Relaxed structures from a DFT study of interstitial H at the 1/2⟨110⟩ edge dislocation in Ir (Fm-3m)

They can include metastable forms and reference structures, such as a clean host or a free molecule. Learned potentials proposed many of the starting structures, and made any amorphous part.

The defect in the dipole's cell (HIr744), relaxed in PBEsol with the first 502 atoms held:
745
Lattice="42.242 0 0 0.0701 26.5451 2.3458 0 0 9.383" pbc="T T T"
Ir 19.674 1.133 0.743
Ir 2.668 1.22 0.73
Ir 16.853 1.278 0.72
Ir 5.489 1.352 0.706
Ir 8.315 1.439 0.677
Ir 11.181 1.449 0.669
Ir 14.026 1.4 0.69
Ir 28.224 7.383 0.734
Ir 30.926 7.353 0.733
Ir 33.63 7.372 0.733
Ir 36.332 7.435 0.734
Ir 25.526 7.457 0.736
Ir 39.026 7.532 0.736
Ir 22.84 7.565 0.741
Ir 41.702 7.654 0.747
Ir 36.507 0.834 0.788
Ir 39.303 0.955 0.769
Ir 42.103 1.085 0.75
Ir 20.177 7.7 0.76
Ir 2.107 7.796 0.775
Ir 17.555 7.863 0.803
Ir 4.707 7.96 0.83
Ir 7.276 8.044 0.896
Ir 9.841 8.022 0.949
Ir 12.414 8.031 0.931
Ir 14.977 8.009 0.867
Ir 6.8 3.602 1.431
Ir 9.733 3.622 1.377
Ir 12.665 3.618 1.392
Ir 37.836 3.08 1.538
Ir 21.181 3.238 1.515
Ir 40.616 3.198 1.523
Ir 1.162 3.329 1.503
Ir 18.383 3.382 1.49
Ir 3.962 3.468 1.474
Ir 15.565 3.534 1.456
Ir 29.598 9.582 1.502
Ir 32.273 9.576 1.502
Ir 34.949 9.616 1.505
Ir 24.257 9.728 1.515
Ir 37.622 9.698 1.511
Ir 40.283 9.813 1.522
Ir 0.686 9.95 1.541
Ir 21.604 9.854 1.529
Ir 40.096 16.521 1.542
Ir 35.063 2.984 1.55
Ir 18.97 10.005 1.554
Ir 3.313 10.1 1.57
Ir 5.931 10.223 1.606
Ir 13.737 10.248 1.623
Ir 16.351 10.158 1.589
Ir 8.541 10.271 1.633
Ir 11.137 10.272 1.638
Ir 0.492 16.664 1.564
Ir 3.149 16.787 1.577
Ir 16.514 16.827 1.579
Ir 5.818 16.881 1.584
Ir 8.494 16.936 1.588
Ir 11.169 16.945 1.59
Ir 13.844 16.908 1.586
Ir 8.284 5.759 2.011
Ir 11.192 5.761 1.983
Ir 14.15 5.728 2.069
Ir 17.116 5.632 2.23
Ir 5.264 5.703 2.182
Ir 30.916 5.138 2.314
Ir 25.435 5.249 2.306
Ir 28.178 5.171 2.312
Ir 33.652 5.159 2.313
Ir 36.393 5.227 2.308
Ir 39.138 5.327 2.3
Ir 22.684 5.359 2.296
Ir 41.892 5.447 2.288
Ir 19.923 5.49 2.277
Ir 2.424 5.579 2.26
Ir 36.253 11.873 2.282
Ir 38.904 11.98 2.296
Ir 41.544 12.115 2.315
Ir 20.355 12.164 2.323
Ir 1.937 12.261 2.339
Ir 38.68 18.671 2.3
Ir 41.312 18.822 2.337
Ir 40.864 25.39 2.347
Ir 1.424 25.523 2.329
Ir 4.221 25.648 2.309
Ir 18.241 25.573 2.321
Ir 7.017 25.749 2.291
Ir 15.44 25.696 2.301
Ir 9.823 25.798 2.282
Ir 12.638 25.779 2.285
Ir 17.726 12.317 2.352
Ir 4.569 12.395 2.368
Ir 15.094 12.433 2.383
Ir 7.204 12.476 2.398
Ir 9.835 12.503 2.415
Ir 12.462 12.49 2.409
Ir 1.739 18.95 2.353
Ir 4.428 19.056 2.357
Ir 7.128 19.131 2.358
Ir 15.235 19.091 2.356
Ir 9.832 19.166 2.358
Ir 12.534 19.152 2.358
Ir 38.052 25.254 2.368
Ir 6.901 1.404 3.036
Ir 12.611 1.437 3.022
Ir 9.741 1.451 3.015
Ir 37.904 0.892 3.124
Ir 40.702 1.019 3.105
Ir 1.263 1.153 3.086
Ir 18.266 1.205 3.077
Ir 4.078 1.289 3.065
Ir 15.44 1.345 3.052
Ir 26.874 7.415 3.08
Ir 29.575 7.362 3.079
Ir 32.278 7.357 3.079
Ir 34.981 7.399 3.079
Ir 24.181 7.507 3.083
Ir 37.68 7.48 3.08
Ir 21.505 7.63 3.094
Ir 40.367 7.59 3.086
Ir 0.788 7.722 3.104
Ir 18.86 7.777 3.123
Ir 3.413 7.877 3.145
Ir 37.529 14.145 3.074
Ir 40.161 14.284 3.102
Ir 0.554 14.429 3.126
Ir 3.196 14.561 3.144
Ir 16.465 14.604 3.149
Ir 0.226 21.094 3.146
Ir 2.979 21.211 3.135
Ir 5.723 21.307 3.128
Ir 13.938 21.339 3.125
Ir 16.682 21.254 3.132
Ir 8.463 21.368 3.123
Ir 11.2 21.38 3.123
Ir 16.264 7.949 3.179
Ir 5.994 8.019 3.209
Ir 13.695 8.034 3.247
Ir 5.849 14.661 3.157
Ir 8.505 14.715 3.168
Ir 11.159 14.723 3.171
Ir 13.813 14.687 3.163
Ir 39.701 20.963 3.17
Ir 8.557 8.041 3.273
Ir 11.129 8.018 3.297
Ir 8.262 3.624 3.741
Ir 11.193 3.619 3.722
Ir 19.783 3.308 3.849
Ir 2.56 3.398 3.836
Ir 5.374 3.54 3.803
Ir 16.979 3.456 3.82
Ir 14.134 3.597 3.773
Ir 30.936 9.573 3.847
Ir 33.611 9.59 3.849
Ir 36.449 3.028 3.89
Ir 39.225 3.137 3.877
Ir 42.009 3.262 3.859
Ir 25.59 9.676 3.856
Ir 36.286 9.652 3.853
Ir 22.928 9.787 3.867
Ir 38.954 9.752 3.861
Ir 20.285 9.927 3.886
Ir 41.608 9.879 3.876
Ir 2.001 10.024 3.9
Ir 17.659 10.085 3.916
Ir 4.623 10.17 3.934
Ir 38.783 16.446 3.872
Ir 41.413 16.594 3.9
Ir 1.818 16.728 3.917
Ir 4.482 16.838 3.927
Ir 7.156 16.914 3.933
Ir 9.832 16.946 3.935
Ir 12.507 16.933 3.934
Ir 15.18 16.873 3.929
Ir 40.962 23.214 3.93
Ir 1.507 23.342 3.911
Ir 4.286 23.459 3.897
Ir 7.058 23.548 3.886
Ir 15.374 23.501 3.892
Ir 9.83 23.593 3.882
Ir 12.601 23.575 3.884
Ir 15.043 10.213 3.953
Ir 7.238 10.257 3.968
Ir 9.84 10.274 3.984
Ir 12.435 10.265 3.979
Ir 9.744 5.763 4.33
Ir 6.777 5.737 4.43
Ir 12.648 5.752 4.35
Ir 15.676 5.691 4.517
Ir 24.061 5.301 4.647
Ir 37.765 5.274 4.65
Ir 21.305 5.423 4.634
Ir 40.514 5.385 4.641
Ir 1.031 5.513 4.623
Ir 3.833 5.646 4.58
Ir 18.526 5.561 4.604
Ir 34.925 11.836 4.621
Ir 37.58 11.921 4.634
Ir 5.619 25.703 4.646
Ir 14.04 25.745 4.637
Ir 8.418 25.781 4.63
Ir 11.232 25.798 4.628
Ir 29.547 5.148 4.66
Ir 32.284 5.142 4.66
Ir 26.807 5.205 4.655
Ir 35.022 5.188 4.657
Ir 40.225 12.045 4.651
Ir 0.62 12.187 4.672
Ir 19.04 12.241 4.683
Ir 3.253 12.332 4.699
Ir 5.886 12.443 4.729
Ir 16.41 12.382 4.713
Ir 13.778 12.468 4.744
Ir 39.99 18.75 4.668
Ir 0.401 18.888 4.692
Ir 3.081 19.006 4.701
Ir 16.582 19.046 4.701
Ir 5.777 19.098 4.703
Ir 13.885 19.127 4.703
Ir 8.48 19.154 4.704
Ir 11.183 19.165 4.704
Ir 39.46 25.323 4.703
Ir 42.266 25.457 4.684
Ir 2.823 25.587 4.665
Ir 16.84 25.638 4.656
Ir 8.52 12.495 4.755
Ir 11.148 12.501 4.761
Ir 19.675 1.132 5.434
Ir 42.103 1.085 5.442
Ir 2.668 1.22 5.422
Ir 16.853 1.279 5.411
Ir 5.489 1.353 5.398
Ir 8.315 1.439 5.369
Ir 11.181 1.449 5.36
Ir 14.027 1.4 5.381
Ir 28.224 7.383 5.425
Ir 30.926 7.353 5.424
Ir 33.63 7.372 5.425
Ir 36.332 7.435 5.425
Ir 25.526 7.457 5.427
Ir 39.026 7.532 5.428
Ir 22.84 7.565 5.433
Ir 41.702 7.653 5.439
Ir 38.845 14.211 5.434
Ir 36.507 0.834 5.479
Ir 39.303 0.955 5.46
Ir 20.177 7.7 5.451
Ir 2.107 7.796 5.467
Ir 17.555 7.863 5.494
Ir 4.706 7.96 5.521
Ir 41.478 14.357 5.46
Ir 1.874 14.498 5.481
Ir 17.789 14.546 5.487
Ir 4.521 14.617 5.497
Ir 7.177 14.694 5.509
Ir 9.832 14.725 5.517
Ir 12.485 14.711 5.514
Ir 15.139 14.652 5.502
Ir 41.089 21.03 5.501
Ir 1.604 21.155 5.486
Ir 4.352 21.263 5.477
Ir 7.094 21.343 5.471
Ir 15.309 21.3 5.474
Ir 9.832 21.38 5.468
Ir 12.568 21.366 5.469
Ir 7.276 8.044 5.588
Ir 9.841 8.022 5.641
Ir 12.414 8.031 5.622
Ir 14.977 8.009 5.559
Ir 15.564 3.534 6.148
Ir 6.8 3.602 6.122
Ir 9.733 3.622 6.068
Ir 12.665 3.618 6.084
Ir 35.063 2.984 6.241
Ir 37.836 3.08 6.229
Ir 21.181 3.238 6.207
Ir 40.616 3.198 6.214
Ir 1.162 3.329 6.194
Ir 18.384 3.381 6.181
Ir 3.962 3.468 6.166
Ir 29.598 9.582 6.194
Ir 32.273 9.576 6.193
Ir 34.949 9.616 6.197
Ir 24.257 9.728 6.206
Ir 37.622 9.698 6.203
Ir 40.283 9.813 6.213
Ir 0.686 9.95 6.232
Ir 21.604 9.854 6.221
Ir 18.97 10.005 6.245
Ir 40.096 16.521 6.234
Ir 2.897 23.403 6.249
Ir 16.763 23.449 6.244
Ir 5.673 23.508 6.236
Ir 13.988 23.544 6.232
Ir 8.444 23.577 6.229
Ir 11.215 23.592 6.228
Ir 3.313 10.1 6.262
Ir 5.931 10.223 6.298
Ir 13.737 10.248 6.314
Ir 16.351 10.158 6.28
Ir 8.541 10.271 6.324
Ir 11.137 10.272 6.33
Ir 0.492 16.664 6.256
Ir 3.149 16.787 6.269
Ir 16.514 16.827 6.271
Ir 5.818 16.881 6.276
Ir 8.494 16.936 6.28
Ir 11.169 16.945 6.281
Ir 13.844 16.908 6.277
Ir 39.565 23.145 6.288
Ir 0.115 23.28 6.266
Ir 8.284 5.759 6.702
Ir 11.192 5.761 6.675
Ir 14.15 5.728 6.76
Ir 17.116 5.632 6.922
Ir 5.264 5.703 6.873
Ir 30.916 5.138 7.006
Ir 25.435 5.249 6.998
Ir 28.178 5.17 7.004
Ir 33.652 5.159 7.005
Ir 36.393 5.227 7
Ir 39.138 5.327 6.992
Ir 22.684 5.359 6.987
Ir 41.892 5.447 6.98
Ir 19.923 5.49 6.968
Ir 2.424 5.579 6.952
Ir 36.253 11.873 6.973
Ir 38.904 11.98 6.988
Ir 41.544 12.115 7.006
Ir 20.355 12.164 7.015
Ir 1.936 12.261 7.031
Ir 17.726 12.317 7.043
Ir 38.68 18.671 6.992
Ir 41.312 18.822 7.029
Ir 1.739 18.95 7.044
Ir 4.428 19.056 7.048
Ir 7.128 19.131 7.049
Ir 15.235 19.091 7.048
Ir 9.832 19.166 7.05
Ir 12.534 19.152 7.049
Ir 40.864 25.39 7.039
Ir 1.424 25.523 7.02
Ir 4.221 25.648 7.001
Ir 18.241 25.573 7.013
Ir 7.017 25.749 6.983
Ir 15.441 25.696 6.992
Ir 9.823 25.798 6.973
Ir 12.638 25.779 6.977
Ir 4.569 12.395 7.059
Ir 15.094 12.433 7.075
Ir 7.204 12.476 7.089
Ir 9.835 12.503 7.106
Ir 12.462 12.49 7.101
Ir 38.052 25.254 7.06
Ir 15.44 1.345 7.743
Ir 6.901 1.405 7.728
Ir 12.611 1.437 7.714
Ir 9.741 1.451 7.706
Ir 37.904 0.892 7.816
Ir 40.702 1.019 7.797
Ir 1.264 1.153 7.778
Ir 18.266 1.205 7.769
Ir 4.078 1.289 7.756
Ir 26.874 7.415 7.772
Ir 29.575 7.362 7.77
Ir 32.278 7.357 7.77
Ir 34.981 7.399 7.771
Ir 24.181 7.507 7.775
Ir 37.68 7.48 7.772
Ir 21.505 7.63 7.786
Ir 40.367 7.59 7.777
Ir 0.788 7.722 7.796
Ir 18.86 7.777 7.815
Ir 3.413 7.877 7.837
Ir 37.529 14.145 7.766
Ir 40.161 14.284 7.794
Ir 0.554 14.429 7.817
Ir 3.196 14.561 7.835
Ir 16.465 14.604 7.841
Ir 5.849 14.661 7.849
Ir 0.226 21.094 7.838
Ir 2.979 21.211 7.827
Ir 5.723 21.307 7.819
Ir 13.938 21.339 7.817
Ir 16.682 21.254 7.824
Ir 8.463 21.368 7.815
Ir 11.2 21.38 7.814
Ir 16.264 7.949 7.87
Ir 5.994 8.019 7.9
Ir 13.695 8.034 7.938
Ir 8.505 14.715 7.86
Ir 11.159 14.723 7.863
Ir 13.813 14.687 7.855
Ir 39.701 20.963 7.862
Ir 8.558 8.041 7.964
Ir 11.129 8.018 7.988
Ir 8.262 3.625 8.433
Ir 11.194 3.619 8.413
Ir 19.783 3.308 8.541
Ir 2.56 3.398 8.527
Ir 5.374 3.54 8.494
Ir 16.979 3.456 8.511
Ir 14.134 3.597 8.465
Ir 30.935 9.573 8.539
Ir 33.611 9.59 8.54
Ir 25.59 9.676 8.547
Ir 36.286 9.652 8.545
Ir 36.449 3.028 8.582
Ir 39.225 3.137 8.568
Ir 42.009 3.262 8.551
Ir 22.928 9.787 8.558
Ir 38.954 9.752 8.553
Ir 20.285 9.927 8.577
Ir 41.608 9.879 8.567
Ir 2.001 10.024 8.591
Ir 17.659 10.085 8.608
Ir 4.623 10.17 8.625
Ir 15.043 10.213 8.644
Ir 38.783 16.446 8.564
Ir 41.413 16.594 8.592
Ir 1.818 16.728 8.609
Ir 4.482 16.838 8.619
Ir 7.156 16.914 8.624
Ir 9.832 16.946 8.627
Ir 12.507 16.933 8.625
Ir 15.18 16.873 8.62
Ir 40.962 23.214 8.622
Ir 1.507 23.342 8.603
Ir 4.286 23.459 8.588
Ir 7.058 23.548 8.577
Ir 15.374 23.501 8.583
Ir 9.83 23.593 8.574
Ir 12.601 23.575 8.575
Ir 7.238 10.257 8.659
Ir 9.84 10.274 8.675
Ir 12.435 10.265 8.671
Ir 9.744 5.764 9.022
Ir 12.648 5.752 9.041
Ir 6.776 5.737 9.122
Ir 15.676 5.691 9.209
Ir 26.807 5.205 9.347
Ir 35.022 5.188 9.348
Ir 24.061 5.301 9.339
Ir 37.765 5.274 9.342
Ir 21.305 5.423 9.326
Ir 40.515 5.385 9.332
Ir 1.031 5.513 9.315
Ir 3.833 5.646 9.271
Ir 18.526 5.561 9.295
Ir 34.925 11.836 9.313
Ir 37.58 11.921 9.326
Ir 40.225 12.045 9.342
Ir 16.84 25.638 9.348
Ir 5.619 25.703 9.337
Ir 14.04 25.745 9.329
Ir 8.418 25.781 9.322
Ir 11.232 25.798 9.319
Ir 29.547 5.148 9.351
Ir 32.284 5.142 9.352
Ir 0.62 12.187 9.363
Ir 19.04 12.241 9.374
Ir 3.253 12.332 9.39
Ir 5.886 12.443 9.421
Ir 16.41 12.382 9.404
Ir 8.52 12.495 9.446
Ir 13.777 12.468 9.436
Ir 39.99 18.75 9.36
Ir 0.401 18.888 9.384
Ir 3.081 19.006 9.393
Ir 16.582 19.046 9.392
Ir 5.777 19.098 9.395
Ir 13.885 19.127 9.395
Ir 8.48 19.154 9.395
Ir 11.183 19.165 9.395
Ir 39.46 25.323 9.395
Ir 42.266 25.457 9.375
Ir 2.823 25.587 9.356
Ir 11.148 12.501 9.452
Ir 38.845 14.211 10.126
Ir 41.478 14.357 10.152
Ir 1.874 14.498 10.172
Ir 17.789 14.546 10.179
Ir 4.521 14.617 10.188
Ir 7.177 14.694 10.201
Ir 9.832 14.725 10.209
Ir 12.485 14.711 10.206
Ir 15.139 14.652 10.194
Ir 41.089 21.03 10.192
Ir 1.604 21.155 10.178
Ir 4.352 21.263 10.168
Ir 7.094 21.343 10.162
Ir 15.309 21.3 10.166
Ir 9.832 21.38 10.16
Ir 12.568 21.366 10.161
Ir 2.897 23.403 10.941
Ir 16.763 23.449 10.936
Ir 5.673 23.508 10.928
Ir 13.988 23.544 10.924
Ir 8.444 23.577 10.92
Ir 11.215 23.592 10.92
Ir 39.565 23.145 10.979
Ir 0.115 23.28 10.957
Ir 28.089 0.74 0.796
Ir 30.892 0.709 0.804
Ir 33.716 0.758 0.805
Ir 25.291 0.852 0.774
Ir 22.483 0.995 0.758
Ir 26.751 2.994 1.544
Ir 23.973 3.107 1.53
Ir 26.924 9.633 1.507
Ir 29.658 16.247 1.462
Ir 32.252 16.238 1.46
Ir 27.053 16.29 1.487
Ir 34.858 16.268 1.478
Ir 24.438 16.414 1.52
Ir 37.473 16.373 1.511
Ir 21.813 16.568 1.55
Ir 29.518 2.93 1.551
Ir 32.287 2.928 1.552
Ir 19.173 16.71 1.568
Ir 28.398 18.49 2.191
Ir 30.965 18.486 2.154
Ir 33.53 18.462 2.187
Ir 36.094 18.517 2.245
Ir 28.287 11.82 2.274
Ir 30.942 11.792 2.267
Ir 33.597 11.809 2.272
Ir 25.634 11.898 2.287
Ir 22.99 12.018 2.302
Ir 25.834 18.547 2.261
Ir 23.238 18.723 2.312
Ir 20.595 18.866 2.339
Ir 21.042 25.44 2.336
Ir 17.925 18.992 2.352
Ir 29.523 25.04 2.405
Ir 26.694 25.133 2.371
Ir 32.422 25.089 2.425
Ir 35.241 25.141 2.396
Ir 23.854 25.294 2.353
Ir 29.636 14.017 3.029
Ir 32.263 14.013 3.028
Ir 34.895 14.051 3.047
Ir 29.489 0.716 3.146
Ir 26.689 0.791 3.131
Ir 35.114 0.792 3.143
Ir 23.888 0.923 3.112
Ir 21.079 1.065 3.096
Ir 27.003 14.072 3.053
Ir 24.371 14.185 3.085
Ir 21.741 14.329 3.11
Ir 19.108 14.478 3.132
Ir 24.895 20.858 3.139
Ir 22.151 21.008 3.142
Ir 19.42 21.14 3.137
Ir 32.307 0.729 3.153
Ir 36.878 20.836 3.234
Ir 28.06 20.764 3.442
Ir 33.927 20.768 3.389
Ir 31.039 20.75 3.46
Ir 30.955 16.238 3.804
Ir 33.554 16.245 3.812
Ir 25.745 16.341 3.849
Ir 28.36 16.253 3.815
Ir 36.165 16.312 3.84
Ir 30.902 2.922 3.898
Ir 25.363 3.047 3.883
Ir 28.135 2.956 3.895
Ir 33.676 2.953 3.898
Ir 22.578 3.172 3.869
Ir 28.261 9.6 3.851
Ir 23.127 16.495 3.882
Ir 20.496 16.642 3.905
Ir 17.845 16.772 3.92
Ir 23.722 23.123 3.937
Ir 20.93 23.265 3.917
Ir 18.149 23.392 3.904
Ir 26.551 22.935 3.954
Ir 35.352 22.95 3.996
Ir 38.169 23.076 3.957
Ir 29.543 22.875 4.05
Ir 32.468 22.907 4.055
Ir 29.676 18.494 4.504
Ir 32.249 18.47 4.509
Ir 29.615 11.801 4.615
Ir 32.269 11.794 4.614
Ir 26.961 11.852 4.626
Ir 24.31 11.954 4.639
Ir 27.128 18.483 4.573
Ir 34.811 18.476 4.561
Ir 37.382 18.588 4.621
Ir 24.553 18.657 4.636
Ir 21.672 12.089 4.658
Ir 21.922 18.797 4.675
Ir 19.263 18.932 4.693
Ir 28.109 25.067 4.737
Ir 25.274 25.208 4.706
Ir 36.65 25.194 4.727
Ir 22.445 25.369 4.69
Ir 19.639 25.508 4.674
Ir 30.973 25.064 4.765
Ir 33.834 25.105 4.757
Ir 28.32 14.04 5.384
Ir 30.949 14.012 5.372
Ir 33.578 14.025 5.381
Ir 25.688 14.119 5.416
Ir 36.212 14.09 5.406
Ir 23.057 14.259 5.443
Ir 28.088 0.741 5.486
Ir 30.891 0.709 5.496
Ir 33.715 0.758 5.496
Ir 25.291 0.853 5.466
Ir 22.483 0.995 5.45
Ir 20.427 14.406 5.467
Ir 26.198 20.754 5.478
Ir 23.503 20.94 5.503
Ir 38.3 20.896 5.537
Ir 20.778 21.077 5.483
Ir 18.042 21.199 5.479
Ir 35.403 20.797 5.658
Ir 29.663 20.752 5.802
Ir 32.495 20.751 5.785
Ir 29.519 2.93 6.243
Ir 32.288 2.93 6.244
Ir 26.751 2.995 6.235
Ir 23.972 3.108 6.222
Ir 26.924 9.633 6.199
Ir 29.657 16.246 6.152
Ir 32.252 16.238 6.152
Ir 27.053 16.294 6.177
Ir 34.858 16.268 6.17
Ir 24.437 16.414 6.211
Ir 37.473 16.373 6.202
Ir 21.813 16.568 6.241
Ir 19.173 16.71 6.259
Ir 27.999 22.889 6.348
Ir 25.127 23.041 6.304
Ir 36.763 23.008 6.319
Ir 22.322 23.196 6.272
Ir 19.537 23.33 6.255
H 27.807 21.019 6.367
Ir 31.048 22.906 6.405
Ir 33.917 22.919 6.376
Ir 30.967 18.489 6.843
Ir 28.403 18.479 6.89
Ir 33.53 18.461 6.879
Ir 36.094 18.518 6.937
Ir 28.288 11.821 6.965
Ir 30.942 11.792 6.959
Ir 33.597 11.81 6.963
Ir 25.635 11.899 6.979
Ir 22.99 12.018 6.994
Ir 25.837 18.549 6.954
Ir 23.238 18.722 7.006
Ir 20.595 18.866 7.032
Ir 17.925 18.992 7.044
Ir 23.853 25.296 7.046
Ir 21.042 25.44 7.028
Ir 29.532 25.039 7.102
Ir 26.689 25.13 7.064
Ir 32.419 25.088 7.114
Ir 35.242 25.143 7.089
Ir 29.636 14.019 7.72
Ir 32.262 14.014 7.72
Ir 27.003 14.072 7.745
Ir 34.895 14.051 7.738
Ir 29.488 0.717 7.838
Ir 32.31 0.732 7.846
Ir 26.691 0.791 7.822
Ir 35.114 0.792 7.834
Ir 23.89 0.921 7.803
Ir 21.079 1.065 7.788
Ir 24.371 14.182 7.775
Ir 21.742 14.331 7.802
Ir 19.109 14.478 7.823
Ir 22.151 21.009 7.835
Ir 19.421 21.141 7.828
Ir 36.881 20.836 7.925
Ir 24.911 20.855 7.853
Ir 33.927 20.769 8.082
Ir 28.136 20.735 8.239
Ir 31.033 20.749 8.154
Ir 28.261 9.6 8.542
Ir 30.952 16.241 8.497
Ir 33.553 16.245 8.505
Ir 25.745 16.338 8.542
Ir 28.359 16.254 8.51
Ir 36.165 16.312 8.531
Ir 30.902 2.922 8.589
Ir 25.363 3.047 8.574
Ir 28.134 2.957 8.586
Ir 33.677 2.954 8.59
Ir 22.579 3.171 8.56
Ir 23.127 16.492 8.574
Ir 20.496 16.641 8.597
Ir 17.845 16.772 8.612
Ir 23.724 23.121 8.629
Ir 38.17 23.076 8.648
Ir 20.932 23.266 8.61
Ir 18.149 23.392 8.595
Ir 26.558 22.921 8.655
Ir 32.459 22.906 8.742
Ir 35.354 22.949 8.689
Ir 29.577 22.893 8.769
Ir 29.675 18.517 9.203
Ir 32.248 18.468 9.201
Ir 29.615 11.801 9.307
Ir 32.269 11.794 9.306
Ir 26.961 11.852 9.318
Ir 24.31 11.954 9.331
Ir 21.671 12.089 9.35
Ir 27.116 18.477 9.267
Ir 34.81 18.476 9.252
Ir 24.548 18.641 9.323
Ir 37.382 18.588 9.312
Ir 21.923 18.797 9.367
Ir 19.263 18.932 9.385
Ir 28.11 25.067 9.429
Ir 33.833 25.104 9.448
Ir 25.28 25.207 9.397
Ir 36.65 25.194 9.419
Ir 22.446 25.369 9.382
Ir 19.639 25.508 9.366
Ir 30.984 25.074 9.465
Ir 28.32 14.04 10.076
Ir 30.948 14.012 10.063
Ir 33.578 14.025 10.073
Ir 25.687 14.117 10.107
Ir 36.212 14.09 10.097
Ir 23.057 14.257 10.136
Ir 20.426 14.406 10.158
Ir 26.319 20.777 10.246
Ir 23.54 20.94 10.189
Ir 38.299 20.896 10.229
Ir 20.79 21.077 10.175
Ir 18.047 21.199 10.171
Ir 35.4 20.797 10.35
Ir 32.474 20.748 10.477
Ir 29.625 20.768 10.531
Ir 19.538 23.329 10.947
Ir 27.971 22.841 11.037
Ir 25.131 23.04 10.988
Ir 36.763 23.007 11.011
Ir 22.325 23.196 10.962
Ir 31.053 22.908 11.105
Ir 33.91 22.917 11.064
